Relaxed surfaces of Dy3Sb2Te (Immm)

Miller indices refer to the conventional cell with roughly a = 4.4 Å, b = 6.2 Å, c = 13.1 Å. A slab's termination, or an adsorbate's site, needn't be the most stable one. Unless it was free, the lattice is the bulk crystal's, which may come from another functional.

A (010) slab (9 Dy, 6 Sb and 3 Te atoms), relaxed in RPBE:
18
Lattice="4.4218 0 0 0 13.258 0 0 0 21.5789" pbc="T T F"
Sb 2.211 2.191 7.529
Te 2.211 6.629 7.501
Sb 2.211 11.067 7.529
Dy 0 0 7.803
Dy 0 4.312 7.842
Dy 0 8.946 7.842
Te 0 0 10.789
Dy 2.211 2.278 10.789
Sb 0 4.447 10.789
Dy 2.211 6.629 10.789
Sb 0 8.811 10.789
Dy 2.211 10.98 10.789
Dy 0 4.312 13.737
Dy 0 8.946 13.737
Dy 0 0 13.776
Sb 2.211 2.191 14.05
Sb 2.211 11.067 14.05
Te 2.211 6.629 14.078

A (010) slab with N added as an adsorbate (18 Dy, 1 N, 12 Sb and 6 Te atoms), relaxed in RPBE with the first 24 atoms held:
37
Lattice="8.8437 0 0 0 13.258 0 0 0 21.5789" pbc="T T F"
Sb 2.211 2.191 6.279
Sb 6.633 2.191 6.279
Te 2.211 6.629 6.251
Te 6.633 6.629 6.251
Sb 2.211 11.067 6.279
Sb 6.633 11.067 6.279
Dy 0 0 6.553
Dy 4.422 0 6.553
Dy 0 4.312 6.592
Dy 4.422 4.312 6.592
Dy 0 8.946 6.592
Dy 4.422 8.946 6.592
Te 0 0 9.539
Te 4.422 0 9.539
Dy 2.211 2.278 9.539
Dy 6.633 2.278 9.539
Sb 0 4.447 9.539
Sb 4.422 4.447 9.539
Dy 2.211 6.629 9.539
Dy 6.633 6.629 9.539
Sb 0 8.811 9.539
Sb 4.422 8.811 9.539
Dy 2.211 10.98 9.539
Dy 6.633 10.98 9.539
Dy 4.431 8.96 12.483
Dy 8.835 8.959 12.483
Dy 4.57 13.187 12.523
Dy 8.696 13.186 12.523
Dy 0.262 4.273 12.628
Dy 4.16 4.273 12.628
Te 2.211 6.856 12.743
Sb 2.211 11.1 12.74
Sb 2.211 1.808 12.789
Sb 6.633 2.235 12.789
Te 6.633 6.619 12.784
Sb 6.633 11.001 12.855
N 2.211 3.816 13.455

A (010) slab with N added as an adsorbate (18 Dy, 1 N, 12 Sb and 6 Te atoms), relaxed in RPBE with the first 24 atoms held:
37
Lattice="8.8437 0 0 0 13.258 0 0 0 21.5789" pbc="T T F"
Sb 2.211 2.191 6.279
Sb 6.633 2.191 6.279
Te 2.211 6.629 6.251
Te 6.633 6.629 6.251
Sb 2.211 11.067 6.279
Sb 6.633 11.067 6.279
Dy 0 0 6.553
Dy 4.422 0 6.553
Dy 0 4.312 6.592
Dy 4.422 4.312 6.592
Dy 0 8.946 6.592
Dy 4.422 8.946 6.592
Te 0 0 9.539
Te 4.422 0 9.539
Dy 2.211 2.278 9.539
Dy 6.633 2.278 9.539
Sb 0 4.447 9.539
Sb 4.422 4.447 9.539
Dy 2.211 6.629 9.539
Dy 6.633 6.629 9.539
Sb 0 8.811 9.539
Sb 4.422 8.811 9.539
Dy 2.211 10.98 9.539
Dy 6.633 10.98 9.539
Dy 4.422 4.461 12.492
Dy 0 8.95 12.49
Dy 4.422 8.961 12.495
Dy 4.422 13.127 12.528
Dy 0 0.163 12.623
Dy 0 4.153 12.596
Sb 2.425 2.186 12.786
Sb 6.419 2.186 12.786
Te 2.194 6.655 12.827
Te 6.649 6.655 12.827
Sb 2.184 11.048 12.798
Sb 6.66 11.048 12.798
N 0 2.177 13.416

A (010) slab (18 Dy, 12 Sb and 6 Te atoms), relaxed in RPBE with the first 24 atoms held:
36
Lattice="8.8437 0 0 0 13.258 0 0 0 21.5789" pbc="T T F"
Sb 2.211 2.191 6.279
Sb 6.633 2.191 6.279
Te 2.211 6.629 6.251
Te 6.633 6.629 6.251
Sb 2.211 11.067 6.279
Sb 6.633 11.067 6.279
Dy 0 0 6.553
Dy 4.422 0 6.553
Dy 0 4.312 6.592
Dy 4.422 4.312 6.592
Dy 0 8.946 6.592
Dy 4.422 8.946 6.592
Te 0 0 9.539
Te 4.422 0 9.539
Dy 2.211 2.278 9.539
Dy 6.633 2.278 9.539
Sb 0 4.447 9.539
Sb 4.422 4.447 9.539
Dy 2.211 6.629 9.539
Dy 6.633 6.629 9.539
Sb 0 8.811 9.539
Sb 4.422 8.811 9.539
Dy 2.211 10.98 9.539
Dy 6.633 10.98 9.539
Dy 0 4.301 12.489
Dy 4.421 4.301 12.489
Dy 0 8.954 12.488
Dy 4.422 8.954 12.488
Dy 0 13.257 12.527
Dy 4.422 13.257 12.527
Sb 2.211 2.189 12.799
Sb 6.633 2.19 12.798
Te 2.211 6.628 12.817
Te 6.633 6.628 12.816
Sb 2.211 11.066 12.798
Sb 6.633 11.066 12.799

A (103) slab with N added as an adsorbate (9 Dy, 1 N, 6 Sb and 3 Te atoms), relaxed in RPBE with the first 12 atoms held:
19
Lattice="6.2389 0 0 -3.1195 9.3775 0 0 0 21.7173" pbc="T T F"
Sb 3.119 3.153 6.343
Sb 3.119 9.348 6.295
Te 0 6.235 6.379
Dy 3.119 0.067 6.638
Dy 0 3.037 6.627
Dy 3.119 6.252 6.673
Dy 3.119 9.316 9.539
Sb 3.119 0.018 9.598
Te 0 3.122 9.609
Dy 3.119 3.122 9.609
Sb 3.119 6.227 9.619
Dy 0 6.306 9.678
Dy 3.171 6.278 12.591
Dy 3.322 0.148 12.678
Te -2.902 9.308 12.726
Dy -0.507 3.03 12.779
Sb 2.646 3.286 12.857
Sb 0.023 6.236 12.859
N 4.094 1.929 13.636

A (103) slab with N added as an adsorbate (9 Dy, 1 N, 6 Sb and 3 Te atoms), relaxed in RPBE with the first 12 atoms held:
19
Lattice="6.2389 0 0 -3.1195 9.3775 0 0 0 21.7173" pbc="T T F"
Sb 3.119 3.153 6.343
Sb 3.119 9.348 6.295
Te 0 6.235 6.379
Dy 3.119 0.067 6.638
Dy 0 3.037 6.627
Dy 3.119 6.252 6.673
Dy 3.119 9.316 9.539
Sb 3.119 0.018 9.598
Te 0 3.122 9.609
Dy 3.119 3.122 9.609
Sb 3.119 6.227 9.619
Dy 0 6.306 9.678
Dy 3.266 6.089 12.591
Dy 2.682 0.152 12.681
Dy 0.315 3.128 12.716
Sb 3.44 3.143 12.794
Te 2.677 9.124 12.799
Sb 0.119 6.345 12.881
N 0.953 1.189 13.47

A (103) slab (9 Dy, 6 Sb and 3 Te atoms), relaxed in RPBE with the first 12 atoms held:
18
Lattice="6.2389 0 0 -3.1195 9.3775 0 0 0 21.7173" pbc="T T F"
Sb 3.119 3.153 6.343
Sb 3.119 9.348 6.295
Te 0 6.235 6.379
Dy 3.119 0.067 6.638
Dy 0 3.037 6.627
Dy 3.119 6.252 6.673
Dy 3.119 9.316 9.539
Sb 3.119 0.018 9.598
Te 0 3.122 9.609
Dy 3.119 3.122 9.609
Sb 3.119 6.227 9.619
Dy 0 6.306 9.678
Dy 3.116 0.001 12.545
Dy -0.038 3.21 12.589
Dy 3.105 6.168 12.579
Te 6.231 0.003 12.829
Sb 3.088 3.088 12.879
Sb -0.015 6.277 12.913

A (010) slab (15 Dy, 10 Sb and 5 Te atoms), relaxed in r2SCAN+rVV10:
30
Lattice="4.3464 0 0 0 13.0322 0 0 0 27.6103" pbc="T T F"
Sb 2.173 2.158 7.548
Te 2.173 6.516 7.509
Sb 2.173 10.874 7.548
Dy 0 0 7.796
Dy 0 4.247 7.856
Dy 0 8.785 7.856
Dy 2.173 2.24 10.745
Dy 2.173 6.516 10.726
Dy 2.173 10.792 10.745
Te 0 0 10.754
Sb 0 4.367 10.776
Sb 0 8.665 10.776
Dy 0 0 13.805
Sb 2.173 2.152 13.805
Dy 0 4.269 13.805
Te 2.173 6.516 13.805
Dy 0 8.763 13.805
Sb 2.173 10.88 13.805
Sb 0 4.367 16.835
Sb 0 8.665 16.835
Te 0 0 16.856
Dy 2.173 2.24 16.865
Dy 2.173 6.516 16.884
Dy 2.173 10.792 16.865
Dy 0 0 19.814
Dy 0 4.247 19.754
Dy 0 8.785 19.754
Sb 2.173 2.158 20.063
Te 2.173 6.516 20.101
Sb 2.173 10.874 20.063

A (103) slab (15 Dy, 10 Sb and 5 Te atoms), relaxed in r2SCAN+rVV10:
30
Lattice="6.1352 0 0 -3.0676 9.2177 0 0 0 27.7391" pbc="T T F"
Sb 3.068 3.096 7.586
Te 0 6.131 7.628
Sb 3.068 9.192 7.569
Dy 3.068 0.061 7.9
Dy 0 2.995 7.873
Dy 3.068 6.141 7.916
Dy 3.068 9.161 10.74
Sb 3.068 0.013 10.836
Te 0 3.07 10.833
Dy 3.068 3.063 10.787
Sb 3.068 6.121 10.829
Dy 0 6.197 10.853
Sb 3.068 3.05 13.845
Dy 3.068 6.091 13.834
Dy 0 3.116 13.905
Sb 0 6.158 13.894
Dy 0 9.213 13.87
Te 3.068 9.213 13.87
Dy 3.068 3.01 16.886
Sb 0 3.086 16.91
Te 3.068 6.138 16.906
Sb 0 9.195 16.903
Dy 0 0.046 16.999
Dy 0 6.145 16.952
Dy 0 3.067 19.823
Dy 0 9.147 19.839
Dy 3.068 6.213 19.866
Te 3.068 3.077 20.112
Sb 0 0.016 20.17
Sb 0 6.111 20.153

A (105) slab (30 Dy, 20 Sb and 10 Te atoms), relaxed in r2SCAN+rVV10:
60
Lattice="6.1352 0 0 0 25.3402 0 0 0 26.5166" pbc="T T F"
Te 3.068 0.118 7.518
Dy 0 0.334 7.929
Sb 3.068 15.784 8.132
Sb 0 3.18 8.293
Dy 0 15.95 8.549
Dy 3.068 3.045 8.679
Sb 0 18.822 9.033
Sb 3.068 6.032 9.107
Dy 3.068 18.579 9.322
Dy 0 5.924 9.468
Te 3.068 21.633 9.802
Te 0 8.944 9.855
Dy 3.068 8.871 10.116
Dy 0 21.573 10.171
Sb 3.068 11.876 10.42
Sb 0 24.582 10.643
Dy 3.068 24.657 10.587
Dy 0 11.872 10.734
Dy 3.068 14.835 11.064
Dy 0 2.244 11.322
Sb 0 14.891 11.328
Sb 3.068 2.242 11.511
Dy 0 17.902 12.081
Dy 3.068 5.209 12.176
Te 3.068 17.844 12.195
Te 0 5.188 12.366
Sb 3.068 8.17 12.944
Dy 3.068 20.895 12.914
Dy 0 8.215 13.003
Sb 0 20.826 12.993
Dy 3.068 11.157 13.514
Sb 3.068 23.887 13.524
Sb 0 11.203 13.572
Dy 0 23.818 13.602
Te 3.068 14.185 14.15
Te 0 1.528 14.322
Dy 0 14.164 14.34
Dy 3.068 1.471 14.435
Sb 0 17.131 15.006
Sb 3.068 4.481 15.188
Dy 3.068 17.129 15.195
Dy 0 4.538 15.453
Dy 3.068 7.5 15.782
Dy 0 20.055 15.929
Sb 3.068 20.13 15.874
Sb 0 7.497 16.097
Dy 3.068 23.139 16.346
Dy 0 10.502 16.401
Te 3.068 10.428 16.661
Te 0 23.079 16.714
Dy 3.068 13.448 17.049
Dy 0 0.793 17.194
Sb 0 13.34 17.41
Sb 3.068 0.551 17.484
Dy 0 16.328 17.837
Dy 3.068 3.423 17.967
Sb 3.068 16.192 18.224
Sb 0 3.589 18.384
Dy 3.068 19.039 18.587
Te 0 19.254 18.998

A (001) slab (12 Dy, 8 Sb and 4 Te atoms), relaxed in r2SCAN+rVV10:
24
Lattice="6.1352 0 0 0 8.6929 0 0 0 28.3722" pbc="T T F"
Te 3.068 0 7.57
Dy 0 0 8.043
Sb 0 2.29 9.766
Sb 0 6.403 9.766
Dy 3.068 2 9.992
Dy 3.068 6.693 9.992
Dy 0 0 11.94
Sb 3.068 4.346 11.934
Dy 0 4.346 11.963
Sb 3.068 0 12.153
Te 0 2.163 14.186
Dy 3.068 2.271 14.186
Dy 3.068 6.422 14.186
Te 0 6.53 14.186
Sb 3.068 0 16.22
Dy 0 0 16.432
Dy 0 4.346 16.409
Sb 3.068 4.346 16.439
Dy 3.068 2 18.38
Dy 3.068 6.693 18.38
Sb 0 2.29 18.606
Sb 0 6.403 18.606
Dy 0 0 20.329
Te 3.068 0 20.802
